Relaxed point defects in HfCo4Si2 (P42/mnm)

Each is one defect in a periodic cell, named by the atoms that it adds and removes. Nearby atoms may have rearranged, and its site needn't be the most stable one. Unless it was free, the lattice is the bulk crystal's, which may come from another functional.

One interstitial H atom (Co32HHf8Si16, net moment 42.4 μB), relaxed in r2SCAN with the lattice free:
57
Lattice="-6.8274 -6.8274 0 -6.8623 6.8623 0 6.8449 -0.0174 -7.4428" pbc="T T T"
Co -1.035 -4.04 -5.579
Co 1.053 -2.801 -5.591
Si -1.938 -1.938 -5.579
Co -4.04 -1.035 -5.579
Co 2.801 -1.047 -5.592
Hf -6.847 0.015 -5.565
Hf -0.001 -0.001 -5.588
Co -2.801 1.053 -5.591
Co 4.04 1.051 -5.576
Si 1.941 1.941 -5.582
Si -4.909 1.953 -5.595
Co -1.047 2.801 -5.592
Co 1.051 4.04 -5.576
Si -1.969 4.893 -5.608
Hf -3.416 -3.416 -3.724
Co -7.468 -2.357 -3.738
Co -0.623 -2.374 -3.715
Si -5.36 -1.466 -3.719
Si 1.485 -1.484 -3.733
Co -9.219 -0.606 -3.738
Co -2.374 -0.623 -3.715
Co -4.47 0.64 -3.728
Co 2.375 0.623 -3.724
Si -8.328 1.502 -3.719
Si -1.484 1.485 -3.733
Co -6.222 2.392 -3.728
Co 0.623 2.375 -3.724
Hf -3.433 3.429 -3.729
Si -4.891 -4.892 -1.858
Co -7.88 -4.023 -1.873
Co -5.792 -2.784 -1.862
Si -8.783 -1.92 -1.873
Co -10.885 -1.018 -1.873
Co -4.043 -1.03 -1.861
Hf -6.845 0.017 -1.865
Hf -0.002 -0.002 -1.888
Co -9.646 1.07 -1.862
Co -2.804 1.068 -1.877
Si -4.904 1.958 -1.871
Co -7.892 2.819 -1.861
Co -5.794 4.058 -1.877
Si -1.952 -1.952 -1.844
Si -8.33 -5.311 -0.005
Co -6.216 -4.458 -0.005
Hf -10.256 -3.393 -0.005
Hf -3.417 -3.417 -0.005
Co -7.471 -2.359 -0.005
Si -12.173 -1.468 -0.005
Si -5.366 -1.464 -0.005
H -0.76 -0.76 -0.005
Co -9.221 -0.609 -0.005
Co -2.397 -0.591 -0.005
Co -11.32 0.646 -0.005
Co -4.48 0.648 -0.005
Si -8.327 1.496 -0.005
Co -6.214 2.382 -0.005
Co -7.453 4.465 -0.005
